Relaxed structures from a DFT study of BH3 adsorbed on hydroxylated α-Al2O3(0001), with 15.3 bridging OH per nm²

They can include metastable forms and reference structures, such as a clean host or a free molecule. Learned potentials proposed many of the starting structures, and made any amorphous part.

The free adsorbate (BH3), relaxed in r2SCAN+rVV10:
4
BH3
B 0 0 0
H -0.782 -0.509 -0.739
H 1.154 -0.286 -0.065
H -0.372 0.795 0.805
